Relaxed structures from a DFT study of the reaction Si-CH3 + NH3 → Si-NH2 + CH4 of one molecule with one Si-CH3 bond in organosilicate glass (SiCOH) with one methyl group to each Si (modelled as Si22C22O33H66)

They can include metastable forms, forms that only their symmetry keeps from distorting, and reference structures, such as a clean host or a free molecule. Many lattices were held, and may come from another functional. Learned potentials proposed many of the starting structures, and made any amorphous part.

A cell of the film with the gas or its products, at a minimum along the reaction's path (22 C, 69 H, 1 N, 33 O and 22 Si atoms), relaxed in r2SCAN+rVV10:
147
Lattice="11.9226 0.101 -0.072 0.0994 11.7058 -0.0318 -0.0716 -0.0326 11.9666" pbc="T T T"
H 9.155 7.267 0.008
O 0.521 1.434 0.229
O 4.484 4.727 0.176
O 2.133 3.537 0.402
O 6.088 0.155 0.482
Si 4.514 0.557 0.547
O 4.392 2.164 0.628
Si 9.991 10.542 0.931
Si 3.657 3.575 0.976
O 6.984 4.577 1.078
H 4.296 7.812 1.232
H 2.733 8.647 1.212
O 8.388 10.579 1.226
O 10.556 0.229 1.457
H 2.806 6.903 1.506
Si 11.679 1.38 1.592
H 0.231 5.491 1.641
H 7.85 7.526 1.554
H 10.335 8.183 1.633
H 11.842 9.107 1.648
C 3.308 7.856 1.706
Si 7.193 11.554 1.719
H 8.314 1.968 1.78
O 10.929 2.798 1.862
C 10.769 9.159 1.87
O 3.975 11.615 1.86
O 9.268 4.744 2.349
Si 7.712 5.198 2.39
C 7.716 1.407 2.5
C 7.56 7.03 2.482
C 0.082 5.234 2.696
H 6.523 7.307 2.694
H 6.889 2.049 2.817
C 3.699 3.924 2.781
Si 10.669 4.085 2.816
O 6.264 10.755 2.822
H 10.652 9.322 2.948
H 1.415 11.562 2.897
C 0.906 0.865 3.039
H 3.353 4.94 2.996
H 1.753 1.557 3.073
H 4.736 3.865 3.129
H 1.033 4.863 3.087
H 11.748 6.254 3.161
Si 4.708 11.082 3.229
H 8.176 7.435 3.293
H 8.343 1.203 3.376
H 3.096 3.226 3.369
Si 3.454 8.219 3.51
O 7.004 4.494 3.687
O 3.932 9.768 3.732
H 0.379 0.926 3.998
H 1.054 8.529 4.007
O 4.628 7.267 4.147
H 4.988 1.589 4.27
O 10.594 3.547 4.356
C 1.892 8.003 4.478
C 4.529 0.648 4.588
H 1.627 6.945 4.569
H 3.489 0.858 4.863
H 11.256 7.614 5.231
Si 7.101 4.767 5.29
H 5.052 0.306 5.487
H 2.007 8.401 5.494
O 6.615 6.285 5.587
Si 5.25 7.156 5.648
H 9.529 7.389 5.607
H 6.253 9.386 5.636
O 8.659 4.71 5.726
H 5.057 3.55 5.926
Si 10.042 3.87 5.85
C 10.516 7.596 6.036
H 6.487 2.51 6.061
H 0.088 11.386 6.149
H 9.13 1.614 6.247
C 6.111 3.526 6.219
H 1.841 11.267 6.334
C 5.653 8.812 6.353
O 4.142 6.341 6.524
H 10.491 8.589 6.495
O 11.091 4.841 6.631
H 4.748 9.388 6.577
C 9.758 2.32 6.802
C 0.92 11.589 6.832
H 0.882 0.966 7.015
H 10.685 1.806 7.067
H 6.17 3.746 7.291
Si 10.905 6.317 7.305
H 6.241 8.701 7.27
H 3.56 1.195 7.637
H 9.239 2.571 7.735
H 2.143 4.401 7.984
H 3.768 3.703 8.088
Si 3.835 6.165 8.109
O 0.918 9.081 8.091
O 0.367 6.517 8.179
H 4.599 11.51 8.17
O 9.687 6.231 8.391
H 7.848 10.466 8.397
Si 0.715 10.658 8.411
C 4.05 0.754 8.51
C 3.126 4.508 8.454
O 2.827 7.35 8.574
H 4.865 1.422 8.811
H 8.368 0.356 8.881
O 5.238 6.385 8.9
Si 1.267 7.69 8.856
O 11.153 10.988 8.966
C 8.309 11.041 9.208
O 7.556 7.513 9.329
O 9.917 8.678 9.287
H 5.204 9.519 9.443
H 3.002 4.366 9.533
Si 9.147 7.26 9.528
O 1.843 11.094 9.5
H 5.633 3.683 9.634
H 11.295 3.253 9.671
Si 9.9 10.256 9.714
Si 2.865 0.502 9.899
H 7.357 3.981 9.889
H 0.428 4.539 10.019
Si 6.076 7.284 9.964
H 7.604 11.09 10.045
O 2.125 1.91 10.24
H 8.729 2.193 10.335
C 5.28 8.893 10.337
C 6.425 3.686 10.387
C 11.857 3.796 10.438
C 1.046 7.833 10.678
H 4.267 8.75 10.726
H 6.54 2.67 10.781
H 10.027 1.431 10.97
H 0.036 8.134 10.967
H 1.738 8.598 11.049
H 5.854 9.452 11.085
N 9.099 1.792 11.194
H 11.137 4.193 11.16
C 9.497 6.581 11.203
H 1.293 6.892 11.183
O 3.756 11.68 11.189
Si 1.155 2.607 11.345
H 9.048 5.591 11.336
O 6.225 6.407 11.33
O 10.168 10.313 11.312
H 10.573 6.488 11.374
Si 5.988 4.853 11.747
H 9.253 2.575 11.831

A cell of the film with the gas or its products, at a minimum along the reaction's path (22 C, 69 H, 1 N, 33 O and 22 Si atoms), relaxed in r2SCAN+rVV10:
147
Lattice="11.9226 0.101 -0.072 0.0994 11.7058 -0.0318 -0.0716 -0.0326 11.9666" pbc="T T T"
H 9.152 7.205 -0.049
O 0.544 1.412 0.193
O 4.477 4.742 0.179
O 2.126 3.538 0.37
O 6.132 0.217 0.514
Si 4.542 0.58 0.54
O 4.385 2.179 0.661
Si 9.976 10.544 0.878
Si 3.638 3.593 0.971
O 6.989 4.538 1.033
H 4.373 7.97 1.199
H 2.742 8.658 1.174
O 8.386 10.576 1.246
O 10.539 0.236 1.392
H 2.974 6.918 1.419
H 7.868 7.481 1.486
H 10.374 8.173 1.495
H 11.87 9.115 1.488
Si 11.695 1.358 1.551
H 0.241 5.488 1.669
C 3.378 7.908 1.656
C 10.805 9.146 1.745
H 8.389 1.942 1.845
O 10.978 2.784 1.844
O 3.987 11.589 1.82
Si 7.205 11.556 1.763
O 9.263 4.68 2.318
Si 7.715 5.161 2.346
C 7.588 6.997 2.425
C 7.771 1.385 2.555
C 0.058 5.235 2.719
H 6.559 7.287 2.653
C 3.643 3.96 2.773
Si 10.672 4.053 2.806
H 10.721 9.278 2.83
O 6.255 10.758 2.839
H 1.396 11.481 2.835
H 6.963 2.049 2.879
C 0.907 0.79 2.993
H 1.767 1.465 3.038
H 3.29 4.976 2.973
H 4.674 3.907 3.143
H 1.001 4.889 3.151
H 11.683 6.251 3.169
H 8.224 7.4 3.222
Si 4.691 11.092 3.216
H 8.396 1.158 3.427
H 3.03 3.266 3.356
Si 3.476 8.23 3.471
O 6.991 4.485 3.649
O 3.911 9.788 3.735
H 1.064 8.482 3.918
H 0.379 0.848 3.951
O 4.66 7.294 4.108
H 4.953 1.625 4.203
O 10.588 3.496 4.338
C 1.902 7.972 4.406
C 4.503 0.688 4.545
H 1.655 6.91 4.492
H 3.464 0.896 4.823
H 11.311 7.629 5.179
Si 7.107 4.761 5.253
H 5.036 0.371 5.448
H 1.991 8.374 5.423
O 6.628 6.283 5.549
H 9.577 7.394 5.517
Si 5.274 7.17 5.611
H 6.282 9.397 5.598
O 8.667 4.703 5.676
Si 10.043 3.855 5.831
H 5.062 3.555 5.908
H 6.489 2.507 6.016
C 10.554 7.605 5.967
H 0.139 11.38 6.135
C 6.12 3.523 6.187
H 9.092 1.636 6.304
C 5.688 8.822 6.32
H 1.894 11.289 6.317
H 10.514 8.598 6.427
O 4.15 6.367 6.479
H 4.784 9.397 6.549
O 11.102 4.848 6.572
C 9.765 2.33 6.82
C 0.968 11.595 6.818
H 0.91 0.973 7.004
H 10.693 1.796 7.034
Si 10.922 6.325 7.241
H 6.283 8.712 7.232
H 6.199 3.731 7.26
H 3.566 1.189 7.589
H 9.311 2.59 7.785
H 2.167 4.398 7.899
H 3.789 3.695 8.013
H 8.159 10.744 7.99
Si 3.853 6.159 8.063
O 0.38 6.52 8.126
O 0.966 9.079 8.057
H 4.646 11.536 8.13
O 9.692 6.257 8.313
C 3.145 4.497 8.382
Si 0.773 10.654 8.391
C 4.079 0.774 8.463
O 2.844 7.327 8.562
H 4.88 1.467 8.741
O 5.26 6.377 8.849
Si 1.284 7.679 8.819
H 8.372 0.457 9.041
O 11.216 10.975 8.957
C 8.374 11.073 9.012
O 7.567 7.522 9.293
O 9.93 8.685 9.252
H 5.196 9.496 9.424
H 3.007 4.341 9.457
Si 9.159 7.261 9.472
O 1.909 11.081 9.48
H 5.608 3.781 9.55
Si 9.912 10.271 9.629
H 7.514 10.804 9.637
H 11.214 3.196 9.719
Si 2.915 0.511 9.866
H 7.343 3.77 9.929
H 0.419 4.458 9.9
Si 6.092 7.264 9.926
O 2.154 1.905 10.216
C 6.341 3.645 10.35
C 5.284 8.867 10.316
C 11.853 3.764 10.402
C 1.036 7.818 10.64
H 6.262 2.615 10.714
H 4.276 8.716 10.712
N 9.097 2.037 10.925
H 0.025 8.132 10.91
H 1.735 8.57 11.025
H 9.911 1.441 11.077
H 11.199 4.234 11.143
C 9.512 6.548 11.131
H 1.258 6.871 11.145
H 5.86 9.425 11.063
O 3.74 0.006 11.18
H 8.281 1.471 11.158
H 9.073 5.549 11.226
O 10.053 10.391 11.241
Si 1.163 2.594 11.308
O 6.245 6.373 11.282
H 10.587 6.463 11.311
H 9.147 2.761 11.645
Si 5.978 4.826 11.712

A cell of the film with the gas or its products, at a minimum along the reaction's path (22 C, 69 H, 1 N, 33 O and 22 Si atoms), relaxed in r2SCAN+rVV10:
147
Lattice="11.9226 0.101 -0.072 0.0994 11.7058 -0.0318 -0.0716 -0.0326 11.9666" pbc="T T T"
O 0.78 1.469 0.162
O 6.021 0.414 0.375
Si 4.425 0.723 0.427
O 4.194 2.317 0.457
Si 3.501 3.778 0.639
Si 9.918 10.747 0.712
O 10.44 0.527 0.951
O 6.811 4.619 1.006
H 3.062 8.984 1.014
O 8.318 10.844 1.008
H 4.682 8.282 1.139
H 3.267 7.231 1.193
H 11.746 5.9 1.31
Si 11.72 1.432 1.379
H 8.067 7.379 1.417
C 3.653 8.205 1.51
H 11.764 9.337 1.481
Si 7.073 0.128 1.608
O 11.167 2.918 1.711
O 3.829 0.068 1.789
H 8.546 1.972 1.759
H 10.211 8.548 1.774
C 10.732 9.51 1.807
O 9.136 4.461 2.182
N 7.799 1.51 2.266
Si 7.659 5.125 2.283
C 3.388 4.209 2.424
C 11.712 5.628 2.37
C 7.748 6.961 2.376
Si 10.66 4.144 2.636
H 3.022 5.23 2.569
H 6.766 7.38 2.617
H 1.223 11.341 2.626
H 7.233 2.201 2.749
O 6.275 11.113 2.74
H 0.813 5.338 2.774
H 10.748 9.843 2.85
C 0.671 0.603 2.897
H 4.385 4.16 2.877
H 11.328 6.488 2.93
H 2.725 3.529 2.97
Si 4.701 11.343 3.14
H 1.474 1.265 3.235
H 8.448 7.291 3.152
Si 3.618 8.441 3.342
O 6.914 4.477 3.594
H 11.893 0.571 3.656
H 1.178 8.707 3.674
O 4.039 9.988 3.701
O 4.745 7.461 4.015
H 4.876 1.907 4.072
H 1.714 7.073 4.109
C 1.982 8.134 4.148
H 8.971 11.63 4.1
O 10.719 3.648 4.189
H 8.611 9.893 4.284
C 4.472 0.959 4.444
H 3.432 1.133 4.742
C 8.925 10.798 4.807
H 11.505 7.658 5.097
Si 7.135 4.829 5.178
H 2.022 8.424 5.206
H 5.037 0.684 5.341
H 9.748 7.414 5.28
H 9.902 10.634 5.268
O 6.675 6.362 5.437
O 8.727 4.79 5.474
Si 5.329 7.265 5.523
H 6.281 9.511 5.572
H 8.195 11.031 5.585
Si 10.092 3.928 5.665
C 10.681 7.63 5.813
H 9.169 1.669 5.941
H 5.152 3.624 5.982
H 0.091 11.476 6.024
H 6.602 2.607 6.076
C 6.221 3.623 6.218
H 1.844 11.311 6.159
H 10.591 8.621 6.266
C 5.731 8.893 6.29
O 4.201 6.428 6.355
O 11.11 4.874 6.515
C 9.755 2.358 6.559
H 4.817 9.432 6.566
C 0.943 11.642 6.69
H 0.931 1.014 6.898
H 10.673 1.843 6.856
Si 10.933 6.373 7.133
H 6.358 8.769 7.179
H 6.339 3.887 7.274
H 3.689 1.192 7.489
H 9.185 2.57 7.47
H 2.191 4.434 7.678
Si 3.849 6.218 7.931
O 0.897 9.107 7.922
H 3.804 3.751 7.964
H 8.281 11.398 7.999
O 9.639 6.37 8.132
O 0.345 6.548 8.1
H 4.768 11.57 8.103
C 3.124 4.562 8.238
Si 0.765 10.689 8.257
C 4.157 0.797 8.396
O 2.826 7.394 8.385
H 4.92 1.514 8.719
Si 1.275 7.734 8.711
O 5.231 6.419 8.767
O 11.249 11.074 8.895
O 9.844 8.848 8.967
O 7.534 7.619 9.149
C 8.425 11.356 9.084
H 2.895 4.452 9.303
Si 9.136 7.408 9.277
H 5.122 9.524 9.315
O 1.958 11.061 9.298
H 5.875 3.703 9.44
H 8.411 0.679 9.484
H 11.884 4.253 9.47
Si 9.919 10.378 9.526
H 7.528 10.917 9.534
H 11.021 2.713 9.628
Si 2.907 0.529 9.723
Si 6.081 7.328 9.814
O 2.09 1.916 9.964
H 7.556 3.872 9.976
C 11.583 3.475 10.18
C 5.243 8.912 10.214
C 6.533 3.671 10.313
C 1.09 7.918 10.535
H 4.247 8.74 10.63
H 6.505 2.661 10.736
H 0.092 8.253 10.83
H 10.911 3.924 10.919
H 10.671 6.492 10.948
C 9.611 6.762 10.939
H 1.808 8.667 10.887
H 5.817 9.496 10.943
H 1.309 6.974 11.049
O 3.63 0.057 11.104
Si 1.117 2.612 11.069
O 10.069 10.265 11.14
H 9.033 5.87 11.199
O 6.317 6.432 11.156
Si 5.982 4.897 11.575
H 9.445 7.513 11.717
O 4.371 4.811 11.816
O 1.971 3.75 11.877

A cell of the film after the reaction, with the volatile product taken out (21 C, 65 H, 1 N, 33 O and 22 Si atoms), relaxed in r2SCAN+rVV10:
142
Lattice="11.9226 0.101 -0.072 0.0994 11.7058 -0.0318 -0.0716 -0.0326 11.9666" pbc="T T T"
O 0.761 1.468 0.118
O 6.019 0.514 0.437
Si 4.412 0.759 0.455
O 4.119 2.34 0.504
Si 3.429 3.806 0.628
Si 9.909 10.8 0.76
O 10.426 0.585 0.995
O 6.763 4.571 1.005
H 3.043 8.986 1.037
O 8.3 10.897 0.998
H 11.553 6.02 1.198
H 3.358 7.245 1.189
H 4.702 8.387 1.164
Si 11.731 1.482 1.362
H 8.084 7.321 1.392
C 3.677 8.237 1.525
Si 7.062 0.153 1.658
O 11.216 2.988 1.667
H 11.721 9.42 1.671
O 3.814 0.057 1.793
H 8.555 1.955 1.907
H 10.154 8.63 1.882
C 10.669 9.594 1.925
O 9.098 4.401 2.167
Si 7.626 5.082 2.272
C 11.605 5.739 2.255
C 7.733 6.917 2.346
N 7.805 1.481 2.401
C 3.261 4.269 2.401
H 2.912 5.299 2.518
Si 10.654 4.2 2.578
H 0.736 5.503 2.585
H 6.749 7.348 2.554
H 1.207 11.391 2.646
O 6.251 11.084 2.745
H 11.218 6.574 2.849
C 0.719 0.689 2.876
H 7.24 2.168 2.892
H 2.566 3.612 2.935
H 4.242 4.206 2.888
H 10.616 9.955 2.958
H 1.577 1.324 3.12
H 8.411 7.249 3.14
Si 4.681 11.341 3.149
Si 3.625 8.446 3.36
O 6.884 4.456 3.594
H 1.178 8.643 3.694
O 4.003 10.002 3.733
H 0.069 0.649 3.755
H 4.87 1.921 4.041
O 4.777 7.489 4.025
O 10.786 3.75 4.14
H 1.758 7.023 4.127
C 1.998 8.09 4.165
C 4.466 0.98 4.433
H 3.429 1.161 4.733
H 11.515 7.592 5.083
Si 7.137 4.816 5.172
H 2.033 8.379 5.223
H 5.035 0.719 5.331
H 9.755 7.418 5.298
O 8.734 4.773 5.434
O 6.689 6.351 5.437
Si 5.365 7.284 5.529
Si 10.115 3.936 5.612
H 6.399 9.496 5.573
H 9.241 1.649 5.72
C 10.702 7.613 5.813
H 5.167 3.618 6.007
H 0.108 11.382 6.048
H 6.617 2.603 6.111
C 6.237 3.622 6.238
H 10.659 8.618 6.244
H 1.864 11.255 6.192
C 5.816 8.903 6.288
C 9.799 2.304 6.399
O 4.221 6.477 6.368
O 11.088 4.856 6.538
H 4.92 9.478 6.547
H 10.725 1.795 6.674
C 0.956 11.582 6.712
H 0.925 0.959 6.895
Si 10.931 6.363 7.146
H 6.425 8.763 7.187
H 9.209 2.435 7.313
H 6.36 3.904 7.288
H 3.7 1.155 7.476
H 2.228 4.432 7.645
H 3.84 3.746 7.92
Si 3.872 6.221 7.936
O 0.896 9.073 7.977
O 9.631 6.389 8.135
O 0.343 6.517 8.118
H 8.316 11.376 8.051
H 4.789 11.545 8.099
C 3.161 4.552 8.207
Si 0.788 10.658 8.297
C 4.177 0.773 8.384
O 2.828 7.364 8.421
H 4.939 1.497 8.691
Si 1.275 7.692 8.749
O 5.252 6.424 8.776
O 11.282 11.063 8.948
O 9.872 8.841 9.041
C 8.459 11.349 9.137
O 7.549 7.627 9.198
H 2.928 4.423 9.27
Si 9.15 7.401 9.312
H 5.143 9.523 9.341
O 1.998 11.033 9.319
H 5.8 3.695 9.439
H 11.87 4.212 9.386
H 8.445 0.677 9.525
H 11.045 2.649 9.517
Si 9.953 10.374 9.591
H 7.561 10.915 9.591
Si 2.935 0.519 9.721
Si 6.088 7.325 9.841
O 2.103 1.901 9.936
H 7.489 3.858 9.954
C 11.57 3.425 10.086
C 5.251 8.908 10.24
C 6.468 3.658 10.304
C 1.093 7.851 10.576
H 4.249 8.743 10.645
H 6.445 2.645 10.722
H 10.865 3.854 10.806
H 10.682 6.38 10.913
C 9.639 6.707 10.95
H 0.096 8.182 10.88
H 1.813 8.594 10.934
Si 1.1 2.6 11.013
H 5.822 9.488 10.975
O 3.669 0.085 11.108
H 1.314 6.9 11.076
H 9.023 5.843 11.219
O 6.308 6.413 11.175
O 10.111 10.28 11.207
Si 5.941 4.88 11.579
H 9.546 7.454 11.745
O 1.926 3.765 11.816
O 4.327 4.824 11.819

A cell of the film after the reaction, with the volatile product taken out (21 C, 65 H, 1 N, 33 O and 22 Si atoms), relaxed in r2SCAN+rVV10:
142
Lattice="11.9226 0.101 -0.072 0.0994 11.7058 -0.0318 -0.0716 -0.0326 11.9666" pbc="T T T"
O 0.77 1.463 0.127
O 6.036 0.499 0.434
Si 4.43 0.749 0.453
O 4.145 2.332 0.499
Si 3.46 3.799 0.642
Si 9.912 10.769 0.742
O 10.436 0.55 0.971
O 6.79 4.572 0.988
H 3.028 9.012 1.041
O 8.307 10.868 1.001
H 4.649 8.309 1.141
H 11.653 5.964 1.201
H 3.235 7.256 1.196
Si 11.726 1.458 1.36
H 8.053 7.346 1.386
C 3.624 8.227 1.521
H 11.734 9.397 1.649
Si 7.08 0.141 1.656
O 11.188 2.956 1.668
O 3.828 0.052 1.791
H 10.174 8.591 1.85
H 8.597 1.926 1.883
C 10.68 9.56 1.898
O 9.124 4.447 2.157
Si 7.639 5.096 2.259
C 11.673 5.693 2.262
C 7.71 6.933 2.338
N 7.842 1.468 2.384
C 3.331 4.257 2.42
H 6.717 7.343 2.548
Si 10.667 4.187 2.578
H 2.983 5.285 2.552
H 0.792 5.428 2.619
H 1.2 11.372 2.65
H 11.296 6.545 2.837
O 6.266 11.092 2.754
C 0.697 0.664 2.882
H 7.284 2.168 2.865
H 4.324 4.195 2.882
H 10.618 9.916 2.932
H 2.652 3.594 2.968
H 8.381 7.276 3.133
Si 4.692 11.337 3.148
H 1.541 1.306 3.153
Si 3.607 8.444 3.356
O 6.905 4.449 3.577
H 0.027 0.606 3.746
H 1.167 8.677 3.713
O 4.019 9.992 3.722
O 4.751 7.469 4.009
H 4.866 1.912 4.055
O 10.772 3.728 4.139
H 1.731 7.051 4.145
C 1.984 8.115 4.18
C 4.46 0.968 4.438
H 3.42 1.145 4.729
H 11.49 7.611 5.068
Si 7.139 4.812 5.156
H 2.03 8.407 5.237
H 5.022 0.704 5.34
H 9.733 7.416 5.291
O 8.733 4.776 5.436
O 6.68 6.344 5.412
Si 5.35 7.268 5.511
Si 10.113 3.936 5.612
H 6.384 9.481 5.559
H 9.235 1.65 5.754
C 10.681 7.619 5.802
H 5.164 3.612 5.983
H 6.615 2.598 6.092
H 0.111 11.419 6.053
C 6.233 3.616 6.217
H 10.628 8.623 6.237
H 1.866 11.284 6.193
C 5.795 8.889 6.27
C 9.792 2.316 6.423
O 4.215 6.454 6.355
O 11.097 4.864 6.518
H 4.897 9.465 6.521
H 10.715 1.81 6.713
C 0.96 11.609 6.717
H 0.933 0.984 6.911
Si 10.931 6.367 7.13
H 6.397 8.749 7.173
H 9.196 2.465 7.331
H 6.353 3.899 7.268
H 3.692 1.167 7.48
H 2.216 4.431 7.656
H 3.829 3.742 7.92
Si 3.869 6.215 7.926
O 0.911 9.089 7.961
H 8.315 11.368 8.029
O 9.637 6.375 8.129
O 0.348 6.533 8.092
H 4.777 11.547 8.09
C 3.153 4.55 8.211
Si 0.79 10.671 8.294
C 4.173 0.778 8.383
O 2.833 7.368 8.404
H 4.942 1.495 8.689
Si 1.281 7.703 8.729
O 5.252 6.418 8.762
O 11.278 11.059 8.939
O 9.873 8.832 9.013
C 8.455 11.339 9.115
O 7.549 7.621 9.175
H 2.93 4.424 9.276
Si 9.15 7.395 9.296
H 5.144 9.522 9.331
O 1.99 11.048 9.326
H 5.816 3.692 9.425
H 11.897 4.249 9.432
H 8.439 0.665 9.506
H 11.067 2.686 9.531
Si 9.948 10.363 9.57
H 7.556 10.903 9.565
Si 2.939 0.525 9.728
Si 6.09 7.32 9.824
H 7.504 3.856 9.941
O 2.12 1.913 9.957
C 11.592 3.449 10.117
C 5.251 8.901 10.227
C 6.484 3.655 10.29
C 1.092 7.857 10.555
H 4.248 8.732 10.629
H 6.462 2.642 10.708
H 10.886 3.866 10.843
H 10.68 6.405 10.922
C 9.63 6.712 10.942
H 0.096 8.191 10.856
H 1.814 8.595 10.921
Si 1.117 2.606 11.038
H 5.819 9.477 10.967
O 3.681 0.078 11.107
H 1.307 6.903 11.053
H 9.028 5.836 11.203
O 6.315 6.41 11.158
O 10.097 10.254 11.186
Si 5.957 4.876 11.566
H 9.509 7.457 11.734
O 4.345 4.816 11.815
O 1.942 3.759 11.858

A cell of the film after the gas was taken out (22 C, 66 H, 33 O and 22 Si atoms), relaxed in r2SCAN+rVV10:
143
Lattice="11.9226 0.101 -0.072 0.0994 11.7058 -0.0318 -0.0716 -0.0326 11.9666" pbc="T T T"
H 9.328 7.451 -0.063
O 4.498 4.713 0.047
O 2.107 3.624 0.195
O 0.674 1.396 0.32
O 6.057 0.208 0.48
Si 4.47 0.573 0.548
O 4.303 2.174 0.592
Si 3.6 3.62 0.849
Si 9.961 10.562 0.905
O 6.908 4.561 1.146
H 2.886 8.738 1.207
O 8.35 10.609 1.171
O 10.459 0.329 1.253
H 4.445 7.899 1.267
H 2.945 6.987 1.465
H 7.934 7.44 1.545
Si 11.672 1.353 1.579
H 0.141 5.546 1.644
H 8.312 2.021 1.656
C 3.44 7.934 1.705
H 11.831 9.221 1.738
Si 7.18 11.6 1.699
H 10.326 8.299 1.822
O 11.021 2.807 1.881
O 3.963 11.633 1.877
C 10.762 9.291 1.971
C 7.755 1.461 2.412
O 9.219 4.633 2.377
Si 7.687 5.159 2.435
C 7.627 6.997 2.495
C 3.571 3.999 2.648
C 11.919 5.4 2.629
H 6.609 7.337 2.71
H 6.948 2.109 2.771
Si 10.664 4.07 2.83
H 3.215 5.015 2.844
O 6.275 10.832 2.835
H 1.244 11.357 2.878
H 4.591 3.938 3.046
H 10.658 9.543 3.032
C 0.733 0.651 3.087
H 0.963 4.99 3.108
H 2.94 3.301 3.208
H 11.606 6.311 3.15
Si 4.715 11.138 3.249
H 1.578 1.319 3.284
H 8.436 1.274 3.251
H 8.277 7.391 3.285
Si 3.526 8.259 3.522
O 6.952 4.497 3.738
O 3.981 9.812 3.782
H 0.112 0.622 3.987
H 1.109 8.547 3.954
H 4.972 1.668 4.246
O 4.683 7.304 4.18
O 10.626 3.531 4.372
C 1.937 8.014 4.435
H 1.675 6.953 4.488
C 4.526 0.728 4.584
H 3.486 0.93 4.863
H 11.407 7.543 5.229
Si 7.101 4.773 5.337
H 5.058 0.409 5.487
H 9.658 7.303 5.471
H 2.02 8.385 5.463
O 6.645 6.301 5.64
O 8.671 4.691 5.719
Si 5.276 7.17 5.692
H 6.239 9.413 5.707
Si 10.041 3.833 5.86
H 5.061 3.571 6.007
C 10.605 7.533 5.971
H 6.491 2.53 6.144
H 11.97 11.451 6.087
H 9.145 1.562 6.162
C 6.117 3.548 6.292
H 1.805 11.22 6.279
H 10.531 8.535 6.405
C 5.648 8.824 6.418
O 4.159 6.334 6.539
H 4.729 9.38 6.635
O 11.078 4.786 6.679
C 9.731 2.262 6.768
C 0.904 11.545 6.812
H 0.876 0.921 6.998
H 10.655 1.757 7.063
Si 10.902 6.288 7.296
H 6.232 8.724 7.338
H 6.186 3.782 7.36
H 3.657 1.171 7.645
H 9.163 2.472 7.682
H 2.157 4.345 7.91
Si 3.822 6.132 8.117
O 0.89 9.03 8.066
H 3.778 3.667 8.152
O 0.334 6.474 8.227
H 4.736 11.538 8.236
O 9.635 6.279 8.328
H 8.23 11.299 8.251
C 3.104 4.477 8.444
Si 0.747 10.612 8.393
C 4.126 0.761 8.545
O 2.807 7.312 8.575
H 4.891 1.472 8.878
O 5.212 6.337 8.938
Si 1.25 7.657 8.863
O 11.229 10.989 9.029
O 9.831 8.762 9.148
O 7.513 7.543 9.297
C 8.417 11.266 9.329
O 1.939 11.004 9.426
H 2.906 4.367 9.516
Si 9.113 7.326 9.455
H 5.099 9.458 9.502
H 5.929 3.66 9.583
H 8.419 0.592 9.717
Si 9.928 10.289 9.712
H 11.074 2.858 9.793
H 0.098 4.253 9.842
H 7.537 10.833 9.817
Si 2.887 0.462 9.876
Si 6.064 7.252 9.976
H 7.609 3.833 10.12
O 2.071 1.836 10.172
C 11.661 3.544 10.415
C 5.229 8.832 10.39
C 6.588 3.616 10.455
C 1.04 7.844 10.683
H 4.235 8.655 10.811
H 6.567 2.597 10.857
H 0.042 8.181 10.972
H 1.757 8.593 11.039
C 9.544 6.697 11.134
H 5.808 9.406 11.122
H 10.991 3.973 11.167
H 10.62 6.519 11.218
H 1.257 6.902 11.201
O 3.73 11.653 11.2
Si 1.124 2.547 11.291
O 6.307 6.363 11.319
O 10.152 10.17 11.317
H 9.03 5.755 11.35
Si 6.03 4.816 11.739
